Relaxed crystal structures

K2SO4 (P-3m1), relaxed in r2SCAN:
{"group": "P-3m1", "cell": {"a": 5.865, "c": 7.511}, "sites": [["K", "1a", 0, 0, 0], ["K", "1b", 0, 0, 0.5], ["K", "2d", "1/3", "2/3", 0.8223], ["S", "2d", "1/3", "2/3", 0.2866], ["O", "2d", "1/3", "2/3", 0.4814], ["O", "6i", 0.1961, 0.3922, 0.2163]]}

K2SO4 (Fd-3m), relaxed in r2SCAN:
{"group": "Fd-3m", "origin": 2, "cell": {"a": 9.404}, "sites": [["K", "16d", 0.5, 0.5, 0.5], ["S", "8a", 0.125, 0.125, 0.125], ["O", "32e", 0.2163, 0.2163, 0.2163]]}

K2MoO4 (I41/a), relaxed in r2SCAN:
{"group": "I4_1/a", "origin": 1, "cell": {"a": 5.473, "c": 19.236}, "sites": [["K", "8e", 0, 0, 0.4154], ["Mo", "4a", 0, 0, 0], ["O", "16f", 0.236, 0.1204, 0.0528]]}
